Relaxed surfaces of Cr2GaC (P63/mmc)

Miller indices refer to the conventional cell with roughly a = 2.8 Å, c = 12.4 Å. A slab's termination, or an adsorbate's site, needn't be the most stable one. Unless it was free, the lattice is the bulk crystal's, which may come from another functional.

A (10-10) slab (12 C, 24 Cr and 12 Ga atoms), relaxed in PBEsol:
48
Lattice="2.8326 0 0 0 12.3811 0 0 0 29.8252" pbc="T T F"
Ga 1.416 3.095 7.207
Cr 0 1.15 8.187
Cr 0 5.041 8.187
C 1.416 6.226 8.666
C 1.416 12.346 8.666
Cr 0 7.166 9.597
Cr 0 11.405 9.597
Ga 0 3.095 9.704
Ga 1.416 9.286 10.113
Cr 1.416 1.032 10.439
Cr 1.416 5.158 10.439
C 0 6.232 11.238
C 0 12.34 11.238
Ga 1.416 3.095 12.072
Cr 1.416 7.264 12.081
Cr 1.416 11.307 12.081
Ga 0 9.286 12.778
Cr 0 1.044 12.877
Cr 0 5.146 12.877
C 1.416 6.199 13.69
C 1.416 12.373 13.69
Ga 0 3.095 14.528
Cr 0 7.248 14.506
Cr 0 11.324 14.506
Cr 1.416 1.057 15.319
Cr 1.416 5.133 15.319
Ga 1.416 9.286 15.298
C 0 0.008 16.135
C 0 6.183 16.135
Cr 1.416 7.235 16.948
Cr 1.416 11.337 16.948
Ga 1.416 3.095 17.048
Cr 0 1.074 17.745
Cr 0 5.117 17.745
Ga 0 9.286 17.753
C 1.416 0.041 18.587
C 1.416 6.149 18.587
Cr 0 7.223 19.387
Cr 0 11.349 19.387
Ga 0 3.095 19.712
Ga 1.416 9.286 20.121
Cr 1.416 0.976 20.229
Cr 1.416 5.215 20.229
C 0 0.035 21.159
C 0 6.155 21.159
Cr 1.416 7.34 21.639
Cr 1.416 11.231 21.639
Ga 0 9.286 22.619

A (10-11) slab (20 C, 40 Cr and 20 Ga atoms), relaxed in PBEsol with the first 30 atoms held:
80
Lattice="5.6666 0 0 1.4159 12.6219 0 0 0 27.1186" pbc="T T F"
Cr 2.837 5.515 11.562
Cr 5.67 5.515 11.562
C 1.419 10.714 11.757
C 4.252 10.714 11.757
Cr 1.418 3.292 11.953
Cr 4.251 3.292 11.953
Cr 2.837 9.523 12.356
Cr 5.67 9.523 12.356
Ga 1.418 7.361 12.759
Ga 4.251 7.361 12.759
C 2.836 4.165 12.961
C 5.669 4.165 12.961
Ga 1.421 0.97 13.162
Ga 4.255 0.97 13.162
Cr 1.418 11.429 13.565
Cr 4.251 11.429 13.565
Cr 1.421 5.039 13.968
Cr 4.254 5.039 13.968
C 2.836 10.238 14.164
C 5.669 10.238 14.164
Cr 2.835 2.815 14.36
Cr 5.668 2.815 14.36
Cr 1.421 9.046 14.762
Cr 4.254 9.046 14.762
Ga 2.835 6.884 15.166
Ga 5.668 6.884 15.166
C 1.42 3.688 15.367
C 4.253 3.688 15.367
Ga 2.839 0.493 15.569
Ga 5.672 0.493 15.569
Cr 1.42 4.196 7.36
Cr 4.253 4.196 7.36
C 2.837 5.243 8.059
C 5.67 5.243 8.059
Ga 1.423 1.798 8.215
Ga 4.256 1.798 8.215
Cr 1.42 12.385 8.965
Cr 4.254 12.385 8.965
Cr 1.42 5.944 9.172
Cr 4.254 5.944 9.172
C 2.836 11.138 9.214
C 5.67 11.138 9.214
Cr 2.833 3.771 9.533
Cr 5.666 3.771 9.533
Cr 1.419 10.057 9.971
Cr 4.252 10.057 9.971
Ga 2.836 7.889 10.139
Ga 5.67 7.889 10.139
C 1.419 4.638 10.557
C 4.252 4.638 10.557
Ga 2.837 1.496 10.732
Ga 5.671 1.496 10.732
Cr 2.836 11.904 11.145
Cr 5.669 11.904 11.145
Cr 2.837 10.979 15.918
Cr 5.67 10.979 15.918
Cr 2.837 4.537 16.369
Cr 5.67 4.537 16.369
C 1.42 9.812 16.555
C 4.254 9.812 16.555
Cr 1.421 2.369 16.815
Cr 4.254 2.369 16.815
Cr 2.837 8.623 17.152
Cr 5.67 8.623 17.152
Ga 1.42 6.443 17.486
Ga 4.253 6.443 17.486
C 2.837 3.142 17.895
C 5.671 3.142 17.895
Ga 1.421 0.035 18.078
Ga 4.255 0.035 18.078
Cr 1.42 10.464 18.344
Cr 4.253 10.464 18.344
Cr 1.421 4.228 18.59
Cr 4.254 4.228 18.59
C 2.837 9.373 19.077
C 5.67 9.373 19.077
Cr 1.42 8.1 19.331
Cr 4.253 8.1 19.331
Ga 2.837 5.983 19.912
Ga 5.67 5.983 19.912

A (0001) slab (4 C, 8 Cr and 4 Ga atoms), relaxed in PBEsol with the first 6 atoms held:
16
Lattice="2.8326 0 0 0 4.9078 0 0 0 24.6185" pbc="T T F"
Ga 1.416 0.816 11.288
Ga 0 3.27 11.288
Cr 0 1.638 13.331
Cr 1.416 4.091 13.331
C 0 0 14.383
C 1.416 2.454 14.383
Cr 1.416 0.818 7.179
Cr 0 3.272 7.179
C 0 0 8.175
C 1.416 2.454 8.175
Cr 0 1.636 9.25
Cr 1.416 4.09 9.25
Cr 1.416 0.819 15.427
Cr 0 3.272 15.427
Ga 0 1.637 17.52
Ga 1.416 4.091 17.52

A (10-12) slab (12 C, 24 Cr and 12 Ga atoms), relaxed in PBEsol:
48
Lattice="2.8326 0 0 0 13.3184 0 0 0 27.9797" pbc="T T F"
Cr 0 3.53 7.31
Ga 0 6.041 7.771
Cr 1.416 8.193 8.131
C 1.416 2.599 8.204
C 0 9.481 8.171
Ga 0 12.846 8.539
Cr 1.416 10.677 8.72
Cr 0 2.04 9.399
Cr 1.416 4.293 9.416
Ga 1.416 6.76 10.168
Cr 0 9.026 10.194
C 0 3.611 10.553
C 1.416 10.307 10.577
Ga 1.416 0.42 10.851
Cr 0 11.573 11.004
Cr 1.416 2.946 11.709
Cr 0 5.194 11.7
Ga 0 7.695 12.448
Cr 1.416 9.887 12.493
C 1.416 4.519 12.852
C 0 11.168 12.872
Ga 0 1.338 13.196
Cr 1.416 12.46 13.211
Cr 0 3.843 13.997
Cr 1.416 6.104 13.983
Ga 1.416 8.609 14.784
Cr 0 10.805 14.769
C 0 5.428 15.128
C 1.416 12.097 15.107
Cr 0 0.06 15.486
Ga 1.416 2.252 15.532
Cr 1.416 4.753 16.28
Cr 0 7.001 16.271
Cr 1.416 11.692 16.976
Ga 0 9.527 17.128
C 1.416 6.336 17.426
C 0 12.959 17.402
Cr 1.416 0.921 17.786
Ga 0 3.187 17.811
Cr 0 5.654 18.564
Cr 1.416 7.907 18.581
Cr 0 12.589 19.259
Ga 1.416 10.419 19.44
C 1.416 0.466 19.808
Cr 0 1.754 19.848
C 0 7.348 19.776
Ga 1.416 3.906 20.209
Cr 1.416 6.418 20.67
